Relaxed surfaces of AlGaCu6 (Fm-3m)

Miller indices refer to the conventional cell with roughly a = 7.3 Å. A slab's termination, or an adsorbate's site, needn't be the most stable one. Unless it was free, the lattice is the bulk crystal's, which may come from another functional.

A (111) slab (2 Al, 12 Cu and 2 Ga atoms), relaxed in RPBE with the first 8 atoms held:
16
Lattice="5.2816 0 0 -2.6408 4.574 0 0 0 20.6086" pbc="T T F"
Al 2.641 1.525 5.73
Cu 0 1.518 5.827
Cu -1.326 3.815 5.827
Cu 1.326 3.815 5.827
Cu 1.32 0.762 7.976
Cu 3.961 0.762 7.976
Ga 0 3.049 7.976
Cu 2.641 3.049 7.976
Al 0 0 10.143
Cu 2.641 0.012 10.115
Cu 1.331 2.281 10.115
Cu 3.951 2.281 10.115
Cu 0 1.528 12.246
Cu -1.317 3.81 12.246
Cu 1.317 3.81 12.246
Ga 2.641 1.525 12.507

A (111) slab with H added as an adsorbate (2 Al, 12 Cu, 2 Ga and 1 H atoms), relaxed in RPBE with the first 8 atoms held:
17
Lattice="5.2816 0 0 -2.6408 4.574 0 0 0 20.6086" pbc="T T F"
Al 2.641 1.525 5.73
Cu 0 1.518 5.827
Cu -1.326 3.815 5.827
Cu 1.326 3.815 5.827
Cu 1.32 0.762 7.976
Cu 3.961 0.762 7.976
Ga 0 3.049 7.976
Cu 2.641 3.049 7.976
Cu 2.641 0.001 10.102
Cu 1.321 2.287 10.103
Cu 3.961 2.287 10.102
Al 0 0 10.267
Cu 0 1.529 12.364
Ga 2.64 1.525 12.374
Cu -1.317 3.809 12.365
Cu 1.316 3.81 12.364
H -0.001 3.05 13.236

A (111) slab with H added as an adsorbate (2 Al, 12 Cu, 2 Ga and 1 H atoms), relaxed in RPBE with the first 8 atoms held:
17
Lattice="5.2816 0 0 -2.6408 4.574 0 0 0 20.6086" pbc="T T F"
Ga 2.641 1.525 5.594
Cu 0 1.525 5.853
Cu -1.32 3.811 5.853
Cu 1.32 3.811 5.853
Al 0 0 7.976
Cu 2.641 0 7.976
Cu -1.32 2.287 7.976
Cu 1.32 2.287 7.976
Cu 1.316 0.76 10.094
Cu 3.966 0.76 10.094
Cu 2.641 3.055 10.094
Ga 0 3.049 10.271
Al 2.641 1.525 12.281
Cu 0 1.515 12.377
Cu -1.329 3.817 12.377
Cu 1.329 3.817 12.377
H 0 0 13.246

A (111) slab with H added as an adsorbate (2 Al, 12 Cu, 2 Ga and 1 H atoms), relaxed in RPBE with the first 8 atoms held:
17
Lattice="5.2816 0 0 -2.6408 4.574 0 0 0 20.6086" pbc="T T F"
Ga 2.641 1.525 5.594
Cu 0 1.525 5.853
Cu -1.32 3.811 5.853
Cu 1.32 3.811 5.853
Al 0 0 7.976
Cu 2.641 0 7.976
Cu -1.32 2.287 7.976
Cu 1.32 2.287 7.976
Cu 1.318 0.761 10.143
Cu 3.963 0.761 10.143
Ga 0 3.049 10.104
Cu 2.641 3.052 10.143
Cu 0 1.512 12.332
Al 2.641 1.525 12.297
Cu -1.331 3.818 12.332
Cu 1.331 3.818 12.332
H 0 3.049 13.177

A (111) slab with CH3 added as an adsorbate (2 Al, 1 C, 12 Cu, 2 Ga and 3 H atoms), relaxed in RPBE with the first 8 atoms held:
20
Lattice="5.2816 0 0 -2.6408 4.574 0 0 0 20.6086" pbc="T T F"
Ga 2.641 1.525 5.594
Cu 0 1.525 5.853
Cu -1.32 3.811 5.853
Cu 1.32 3.811 5.853
Al 0 0 7.976
Cu 2.641 0 7.976
Cu -1.32 2.287 7.976
Cu 1.32 2.287 7.976
Ga -0.002 3.045 10.149
Cu 2.64 3.034 10.146
Cu 1.333 0.767 10.158
Cu 3.947 0.765 10.153
Cu -0.007 1.504 12.254
Cu -1.336 3.801 12.252
Cu 1.325 3.803 12.251
Al 2.636 1.515 13.068
C 2.628 1.491 15.078
H 2.06 0.625 15.453
H 3.656 1.427 15.467
H 2.164 2.408 15.472

A (111) slab (2 Al, 12 Cu and 2 Ga atoms), relaxed in RPBE with the first 8 atoms held:
16
Lattice="5.2816 0 0 -2.6408 4.574 0 0 0 20.6086" pbc="T T F"
Ga 2.641 1.525 5.594
Cu 0 1.525 5.853
Cu -1.32 3.811 5.853
Cu 1.32 3.811 5.853
Al 0 0 7.976
Cu 2.641 0 7.976
Cu -1.32 2.287 7.976
Cu 1.32 2.287 7.976
Cu 1.321 0.761 10.131
Cu 3.959 0.761 10.131
Cu 2.64 3.046 10.131
Ga -0.001 3.048 10.178
Cu -0.001 1.509 12.309
Cu -1.332 3.815 12.309
Cu 1.33 3.815 12.309
Al 2.64 1.522 12.38
